Relaxed surfaces of SnGe3Hf4Te4 (P-42m)

Miller indices refer to the conventional cell with roughly a = 5.4 Å, c = 10.1 Å. A slab's termination, or an adsorbate's site, needn't be the most stable one. Unless it was free, the lattice is the bulk crystal's, which may come from another functional.

A (001) slab (6 Ge, 8 Hf, 2 Sn and 8 Te atoms), relaxed in r2SCAN:
24
Lattice="5.3631 0 0 0 5.3631 0 0 0 32.032" pbc="T T F"
Te 1.317 1.317 7.52
Te 4.046 4.046 7.52
Hf 3.976 1.387 8.837
Hf 1.387 3.976 8.837
Sn 0 0 11.002
Ge 2.682 0 11.002
Ge 0 2.682 11.002
Ge 2.682 2.682 11.003
Hf 1.385 1.385 13.173
Hf 3.979 3.979 13.173
Te 4.043 1.32 14.46
Te 1.32 4.043 14.46
Te 1.32 1.32 17.572
Te 4.043 4.043 17.572
Hf 3.979 1.385 18.859
Hf 1.385 3.979 18.859
Sn 0 0 21.03
Ge 2.682 0 21.03
Ge 0 2.682 21.03
Ge 2.682 2.682 21.029
Hf 1.387 1.387 23.195
Hf 3.976 3.976 23.195
Te 4.046 1.317 24.512
Te 1.317 4.046 24.512
